Relaxed structures from a DFT study of Ge on W's site at the 1/2⟨111⟩ edge dislocation in W (Im-3m)

They can include metastable forms and reference structures, such as a clean host or a free molecule. Learned potentials proposed many of the starting structures, and made any amorphous part.

The defect in the dipole's cell (GeW608), relaxed in PBEsol with the first 428 atoms held:
609
Lattice="39.8148 0 0 0.4843 31.2347 -2.5757 0 0 7.7272" pbc="T T T"
W 0.711 15.689 -1.291
W 3.355 15.82 -1.294
W 16.659 15.759 -1.286
W 6.01 15.929 -1.294
W 14.012 15.882 -1.284
W 8.679 15.984 -1.291
W 11.351 15.967 -1.287
W 0.592 20.234 -1.29
W 3.272 20.339 -1.292
W 16.762 20.297 -1.286
W 5.967 20.417 -1.292
W 11.377 20.444 -1.288
W 14.076 20.389 -1.286
W 8.672 20.455 -1.29
W 0.388 24.712 -1.285
W 3.152 24.807 -1.289
W 16.925 24.777 -1.291
W 5.909 24.88 -1.291
W 8.663 24.918 -1.29
W 11.415 24.911 -1.289
W 14.168 24.861 -1.289
W 22.781 28.905 -1.29
W 19.92 29.047 -1.291
W 37.164 28.962 -1.287
W 40.011 29.091 -1.287
W 3.028 29.21 -1.289
W 17.08 29.177 -1.29
W 5.849 29.31 -1.29
W 14.257 29.289 -1.29
W 8.653 29.368 -1.291
W 11.45 29.361 -1.29
W 5.374 9.097 -0.057
W 7.901 9.272 -0.063
W 0.574 0.068 -0.001
W 17.627 0.074 -0.002
W 3.426 0.197 -0.001
W 14.772 0.211 -0.003
W 6.273 0.311 -0.003
W 11.928 0.324 0
W 9.102 0.365 -0.002
W 26.237 4.12 -0.001
W 29.012 4.095 0
W 31.789 4.123 0.001
W 23.455 4.192 0
W 34.573 4.195 0
W 20.657 4.295 0.002
W 37.372 4.295 -0.003
W 0.37 4.408 -0.006
W 17.84 4.415 0.005
W 3.21 4.536 -0.01
W 14.991 4.553 0.006
W 6.105 4.687 -0.01
W 12.079 4.715 -0.001
W 9.093 4.819 0
W 23.569 8.638 -0.002
W 26.292 8.576 -0.002
W 29.019 8.553 -0.001
W 31.748 8.574 0.001
W 34.474 8.634 0.002
W 20.855 8.729 0.001
W 37.193 8.722 -0.002
W 18.154 8.838 0.008
W 39.901 8.827 -0.008
W 2.76 8.949 -0.023
W 15.489 8.968 0.026
W 10.375 9.293 0.041
W 18.364 13.384 -0.001
W 39.701 13.363 0
W 2.523 13.502 -0.004
W 15.731 13.528 0.002
W 5.157 13.643 -0.005
W 7.801 13.742 -0.004
W 13.098 13.666 0.002
W 10.452 13.753 0
W 2.43 18.047 -0.005
W 5.097 18.148 -0.005
W 15.82 18.071 0.002
W 7.779 18.21 -0.003
W 10.468 18.217 0
W 13.151 18.166 0.002
W 2.308 22.552 -0.002
W 5.031 22.632 -0.004
W 15.933 22.578 -0.001
W 7.758 22.681 -0.003
W 10.486 22.687 -0.001
W 13.212 22.651 0
W 18.875 26.91 -0.005
W 39.164 26.873 0.003
W 2.158 26.983 0
W 16.072 27.02 -0.002
W 4.952 27.076 -0.002
W 7.733 27.134 -0.003
W 10.508 27.145 -0.002
W 13.285 27.104 -0.001
W 27.611 30.897 -0.001
W 30.434 30.887 0.001
W 24.773 30.992 0
W 33.269 30.965 0
W 21.919 31.124 0
W 36.119 31.087 -0.002
W 38.972 31.217 -0.001
W 12.895 9.13 0.063
W 7.845 6.914 1.249
W 25.276 1.925 1.288
W 28.078 1.872 1.288
W 30.875 1.887 1.288
W 22.458 2.027 1.288
W 33.685 1.962 1.288
W 36.509 2.071 1.286
W 19.623 2.152 1.289
W 39.346 2.193 1.285
W 2.385 2.325 1.284
W 16.77 2.29 1.288
W 13.895 2.44 1.286
W 5.261 2.468 1.286
W 8.141 2.579 1.282
W 11.014 2.568 1.288
W 28.098 6.325 1.287
W 30.85 6.332 1.288
W 22.591 6.436 1.289
W 25.346 6.362 1.287
W 33.605 6.383 1.288
W 19.829 6.534 1.292
W 36.365 6.465 1.286
W 17.058 6.646 1.3
W 39.13 6.564 1.281
W 2.091 6.674 1.271
W 4.908 6.789 1.259
W 14.248 6.765 1.31
W 11.331 6.902 1.325
W 36.219 10.936 1.29
W 20.054 11.022 1.287
W 38.894 11.047 1.287
W 17.401 11.149 1.293
W 1.731 11.175 1.279
W 4.355 11.326 1.27
W 14.775 11.3 1.302
W 6.958 11.479 1.267
W 9.565 11.543 1.288
W 12.173 11.461 1.306
W 1.592 15.734 1.284
W 17.539 15.714 1.289
W 14.896 15.844 1.292
W 4.239 15.86 1.281
W 12.24 15.945 1.29
W 6.899 15.955 1.283
W 9.57 15.986 1.287
W 1.483 20.271 1.284
W 17.653 20.261 1.288
W 4.169 20.369 1.283
W 6.868 20.435 1.285
W 12.278 20.431 1.289
W 14.973 20.361 1.29
W 9.574 20.457 1.287
W 1.309 24.746 1.289
W 17.845 24.745 1.283
W 4.072 24.835 1.286
W 15.086 24.836 1.286
W 6.828 24.898 1.285
W 9.58 24.921 1.286
W 12.332 24.899 1.287
W 35.253 28.87 1.289
W 20.871 29.001 1.285
W 38.115 29.006 1.289
W 1.141 29.131 1.288
W 18.025 29.135 1.285
W 3.97 29.246 1.286
W 6.786 29.336 1.285
W 12.383 29.343 1.285
W 15.196 29.255 1.286
W 9.586 29.374 1.285
W 3.644 8.994 2.544
W 6.228 9.16 2.504
W 8.746 9.3 2.54
W 18.579 0.028 2.575
W 1.525 0.112 2.575
W 4.377 0.238 2.574
W 15.724 0.166 2.573
W 7.218 0.338 2.571
W 12.874 0.291 2.574
W 10.042 0.362 2.574
W 27.163 4.106 2.575
W 29.937 4.099 2.576
W 32.716 4.143 2.576
W 24.384 4.164 2.575
W 35.505 4.226 2.575
W 21.591 4.258 2.577
W 38.308 4.331 2.572
W 1.313 4.449 2.568
W 18.781 4.373 2.579
W 15.946 4.505 2.583
W 4.167 4.583 2.566
W 7.089 4.737 2.574
W 13.058 4.661 2.581
W 10.076 4.81 2.566
W 24.476 8.614 2.573
W 27.2 8.563 2.574
W 29.928 8.555 2.576
W 32.656 8.59 2.577
W 21.758 8.696 2.575
W 35.381 8.661 2.577
W 19.052 8.8 2.581
W 38.098 8.755 2.572
W 0.982 8.865 2.564
W 16.375 8.921 2.593
W 13.754 9.07 2.625
W 11.222 9.255 2.642
W 19.244 13.339 2.574
W 37.936 13.276 2.577
W 0.766 13.408 2.574
W 16.608 13.479 2.577
W 3.401 13.55 2.571
W 13.976 13.623 2.578
W 6.037 13.683 2.571
W 11.336 13.732 2.577
W 8.685 13.758 2.573
W 0.66 17.966 2.572
W 16.705 18.033 2.577
W 3.317 18.084 2.57
W 14.043 18.138 2.578
W 5.99 18.174 2.571
W 8.675 18.219 2.573
W 11.364 18.205 2.576
W 0.498 22.487 2.577
W 16.838 22.548 2.574
W 3.215 22.581 2.572
W 14.12 22.63 2.576
W 5.939 22.653 2.572
W 8.667 22.688 2.573
W 11.395 22.68 2.575
W 19.814 26.871 2.57
W 40.102 26.911 2.577
W 3.09 27.016 2.574
W 17.005 26.986 2.572
W 5.88 27.1 2.573
W 8.658 27.144 2.573
W 11.433 27.137 2.574
W 14.212 27.08 2.574
W 28.553 30.881 2.576
W 31.377 30.904 2.578
W 25.72 30.953 2.575
W 34.218 31.004 2.575
W 22.871 31.078 2.576
W 37.07 31.13 2.574
W 20.015 31.216 2.575
W 3.022 6.712 3.841
W 5.87 6.835 3.829
W 5.223 11.382 3.842
W 7.826 11.514 3.846
W 26.212 1.9 3.864
W 29.01 1.869 3.864
W 31.81 1.906 3.864
W 23.399 1.989 3.863
W 34.625 1.996 3.863
W 20.57 2.109 3.864
W 37.454 2.111 3.861
W 0.48 2.236 3.86
W 17.724 2.243 3.864
W 3.342 2.372 3.86
W 14.856 2.39 3.862
W 6.223 2.512 3.862
W 11.973 2.532 3.86
W 9.099 2.584 3.859
W 26.263 6.345 3.862
W 29.015 6.322 3.863
W 31.768 6.345 3.864
W 23.51 6.408 3.863
W 34.524 6.407 3.863
W 20.75 6.499 3.866
W 37.286 6.497 3.86
W 0.238 6.599 3.854
W 17.984 6.607 3.872
W 15.193 6.724 3.884
W 8.96 6.919 3.85
W 12.319 6.864 3.899
W 20.943 10.983 3.861
W 37.113 10.971 3.865
W 18.283 11.105 3.866
W 39.78 11.088 3.86
W 2.609 11.222 3.852
W 15.648 11.246 3.874
W 13.041 11.413 3.883
W 10.437 11.53 3.874
W 39.646 15.643 3.862
W 18.419 15.668 3.863
W 2.473 15.778 3.858
W 15.778 15.802 3.867
W 5.124 15.897 3.857
W 13.127 15.916 3.867
W 7.788 15.974 3.86
W 10.46 15.981 3.864
W 2.377 20.306 3.859
W 15.868 20.331 3.865
W 5.068 20.395 3.859
W 7.77 20.447 3.861
W 13.178 20.412 3.865
W 10.476 20.453 3.863
W 18.767 24.71 3.857
W 39.28 24.678 3.868
W 2.231 24.778 3.863
W 16.005 24.808 3.861
W 4.99 24.859 3.861
W 7.746 24.911 3.861
W 10.498 24.919 3.862
W 13.25 24.882 3.862
W 36.209 28.917 3.865
W 21.824 28.954 3.861
W 39.063 29.049 3.864
W 18.971 29.092 3.86
W 2.086 29.171 3.863
W 16.137 29.217 3.861
W 4.91 29.28 3.861
W 13.319 29.319 3.861
W 7.72 29.356 3.861
W 10.518 29.371 3.861
W 16.676 0.12 5.149
W 5.325 0.277 5.149
W 13.822 0.253 5.149
W 8.161 0.356 5.148
W 36.438 4.259 5.149
W 39.246 4.369 5.146
W 2.259 4.491 5.142
W 5.133 4.634 5.141
W 11.078 4.768 5.137
W 25.384 8.593 5.149
W 39.001 8.79 5.146
W 1.873 8.905 5.135
W 4.513 9.043 5.108
W 7.064 9.223 5.073
W 20.125 13.295 5.148
W 1.645 13.455 5.149
W 4.278 13.598 5.146
W 6.918 13.717 5.147
W 1.544 18.008 5.147
W 4.206 18.118 5.146
W 6.884 18.195 5.147
W 17.742 22.515 5.148
W 4.122 22.608 5.147
W 6.848 22.669 5.148
W 20.755 26.829 5.144
W 17.939 26.949 5.147
W 6.806 27.119 5.148
W 9.583 27.148 5.149
W 15.141 27.052 5.149
W 39.438 0.025 5.15
W 2.475 0.155 5.151
W 10.984 0.347 5.151
W 25.311 4.14 5.151
W 28.088 4.098 5.151
W 30.863 4.108 5.152
W 22.524 4.224 5.152
W 33.644 4.167 5.151
W 19.72 4.334 5.154
W 16.896 4.459 5.158
W 14.028 4.606 5.156
W 8.095 4.783 5.159
W 28.11 8.556 5.15
W 30.838 8.562 5.152
W 33.565 8.611 5.153
W 22.663 8.666 5.15
W 36.287 8.69 5.151
W 19.952 8.763 5.154
W 17.263 8.878 5.163
W 14.616 9.017 5.187
W 12.057 9.2 5.225
W 9.556 9.3 5.156
W 38.819 13.319 5.152
W 17.486 13.431 5.151
W 14.854 13.577 5.154
W 12.218 13.703 5.154
W 9.568 13.762 5.15
W 17.589 17.992 5.153
W 14.932 18.106 5.154
W 9.572 18.221 5.15
W 12.259 18.189 5.153
W 1.403 22.52 5.151
W 15.027 22.606 5.151
W 9.577 22.69 5.15
W 12.304 22.668 5.151
W 38.225 26.834 5.155
W 1.223 26.947 5.152
W 4.022 27.047 5.15
W 12.358 27.123 5.15
W 26.667 30.92 5.15
W 29.493 30.878 5.151
W 32.322 30.931 5.152
W 23.822 31.034 5.152
W 35.168 31.045 5.15
W 20.968 31.17 5.151
W 38.021 31.173 5.15
W 27.145 1.883 6.44
W 29.943 1.875 6.44
W 32.746 1.932 6.439
W 24.338 1.955 6.439
W 35.567 2.032 6.438
W 21.515 2.067 6.44
W 18.675 2.197 6.44
W 38.399 2.151 6.436
W 1.431 2.28 6.436
W 15.814 2.339 6.439
W 4.301 2.42 6.437
W 12.933 2.49 6.436
W 7.182 2.55 6.436
W 10.057 2.582 6.439
W 27.181 6.332 6.438
W 29.933 6.325 6.439
W 24.428 6.383 6.439
W 32.686 6.362 6.44
W 35.444 6.435 6.438
W 21.671 6.467 6.441
W 38.208 6.53 6.435
W 1.163 6.636 6.426
W 18.907 6.569 6.446
W 3.961 6.749 6.413
W 6.849 6.882 6.393
W 21.835 10.947 6.436
W 38.005 11.008 6.439
W 0.849 11.131 6.433
W 19.167 11.063 6.44
W 16.523 11.196 6.447
W 3.483 11.273 6.424
W 6.089 11.435 6.417
W 8.694 11.537 6.429
W 16.128 6.685 6.456
W 13.293 6.811 6.466
W 10.273 6.922 6.451
W 13.906 11.357 6.457
W 11.304 11.501 6.455
W 19.299 15.622 -1.289
W 27.306 19.742 -1.323
W 29.91 19.704 -1.262
W 32.5 19.81 -1.258
W 24.695 19.889 -1.309
W 22.078 20.048 -1.303
W 35.108 19.971 -1.273
W 37.745 20.111 -1.282
W 19.43 20.182 -1.29
W 28.301 24.308 -1.306
W 25.299 24.432 -1.318
W 34.636 24.495 -1.262
W 22.467 24.559 -1.308
W 37.432 24.605 -1.276
W 19.689 24.674 -1.297
W 28.537 28.659 -1.29
W 31.412 28.691 -1.287
W 25.664 28.753 -1.287
W 34.294 28.822 -1.287
W 31.747 24.35 -1.247
W 26.541 22.048 -0.084
W 29.024 13.026 0
W 31.713 13.048 0.001
W 23.665 13.14 -0.004
W 26.337 13.054 -0.002
W 34.389 13.126 0.002
W 37.052 13.235 0.002
W 21.007 13.253 -0.003
W 26.377 17.538 -0.007
W 29.028 17.48 0
W 31.68 17.524 0.006
W 34.316 17.647 0.006
W 23.745 17.669 -0.008
W 21.113 17.814 -0.003
W 36.949 17.789 0.003
W 18.473 17.949 0
W 39.591 17.923 -0.002
W 29.038 21.947 -0.008
W 23.981 22.228 -0.043
W 34.08 22.2 0.046
W 36.721 22.337 0.017
W 21.335 22.366 -0.016
W 18.645 22.48 -0.005
W 39.409 22.451 0.004
W 27.52 26.472 0.015
W 30.501 26.457 -0.014
W 24.569 26.638 -0.007
W 33.461 26.608 0.008
W 21.699 26.785 -0.009
W 36.337 26.751 0.009
W 31.528 22.024 0.085
W 25.418 10.833 1.284
W 28.12 10.79 1.287
W 30.826 10.797 1.288
W 33.529 10.847 1.291
W 22.728 10.914 1.284
W 25.476 15.337 1.283
W 28.134 15.261 1.283
W 30.807 15.272 1.292
W 33.47 15.349 1.294
W 22.82 15.443 1.281
W 36.122 15.466 1.292
W 20.179 15.577 1.285
W 38.765 15.599 1.288
W 28.15 19.714 1.259
W 30.755 19.729 1.32
W 25.561 19.832 1.256
W 33.367 19.863 1.309
W 22.953 19.998 1.273
W 35.983 20.02 1.303
W 20.315 20.139 1.281
W 38.631 20.154 1.289
W 29.668 24.31 1.303
W 26.277 24.37 1.252
W 32.731 24.407 1.322
W 23.402 24.521 1.263
W 35.574 24.53 1.31
W 20.612 24.637 1.276
W 38.357 24.642 1.296
W 26.624 28.71 1.288
W 29.498 28.656 1.291
W 32.371 28.729 1.287
W 23.74 28.853 1.287
W 27.377 21.978 2.499
W 24.844 22.18 2.517
W 27.232 13.039 2.573
W 29.921 13.027 2.576
W 24.554 13.108 2.572
W 32.605 13.072 2.577
W 21.891 13.213 2.572
W 35.279 13.159 2.578
W 27.27 17.527 2.577
W 29.913 17.467 2.569
W 24.621 17.62 2.566
W 32.556 17.565 2.581
W 35.192 17.696 2.583
W 21.992 17.768 2.572
W 37.83 17.834 2.576
W 19.353 17.904 2.575
W 29.847 21.945 2.615
W 34.947 22.246 2.611
W 22.224 22.32 2.555
W 19.544 22.444 2.568
W 37.612 22.377 2.587
W 28.521 26.426 2.583
W 31.507 26.503 2.579
W 25.538 26.581 2.567
W 22.65 26.739 2.566
W 34.429 26.66 2.584
W 37.282 26.793 2.582
W 32.357 22.083 2.651
W 26.418 19.784 3.836
W 23.828 19.945 3.842
W 27.262 24.337 3.823
W 24.348 24.479 3.838
W 21.538 24.598 3.848
W 26.317 10.814 3.861
W 29.022 10.787 3.863
W 31.728 10.809 3.865
W 23.624 10.884 3.859
W 34.426 10.875 3.866
W 26.356 15.298 3.857
W 29.027 15.255 3.863
W 31.699 15.287 3.87
W 23.702 15.403 3.857
W 34.356 15.385 3.869
W 21.059 15.532 3.86
W 37.003 15.51 3.866
Ge 29.03 19.68 3.861
W 31.643 19.764 3.89
W 34.234 19.918 3.885
W 21.194 20.095 3.855
W 36.866 20.068 3.872
W 18.545 20.221 3.862
W 39.515 20.194 3.864
W 30.756 24.322 3.902
W 33.686 24.453 3.892
W 36.505 24.567 3.88
W 27.582 28.672 3.861
W 30.453 28.661 3.868
W 24.701 28.803 3.863
W 33.333 28.774 3.864
W 25.446 13.081 5.149
W 22.777 13.174 5.148
W 30.788 17.514 5.15
W 25.502 17.582 5.145
W 22.869 17.72 5.144
W 20.233 17.86 5.15
W 28.22 21.952 5.102
W 25.709 22.113 5.08
W 23.111 22.274 5.119
W 20.443 22.406 5.14
W 29.502 26.416 5.149
W 26.517 26.525 5.148
W 23.604 26.691 5.143
W 28.128 13.029 5.15
W 30.817 13.034 5.153
W 33.499 13.096 5.154
W 36.166 13.197 5.154
W 28.143 17.472 5.157
W 33.438 17.599 5.16
W 36.07 17.744 5.154
W 38.711 17.878 5.152
W 30.688 21.958 5.221
W 33.217 22.153 5.215
W 35.832 22.291 5.173
W 38.51 22.415 5.159
W 32.49 26.555 5.161
W 35.385 26.706 5.16
W 27.219 10.8 6.438
W 29.923 10.789 6.439
W 32.629 10.827 6.441
W 24.519 10.854 6.435
W 35.324 10.904 6.442
W 27.247 15.278 6.435
W 29.919 15.257 6.444
W 32.579 15.323 6.443
W 24.586 15.365 6.432
W 35.239 15.424 6.445
W 21.938 15.486 6.434
W 37.884 15.554 6.441
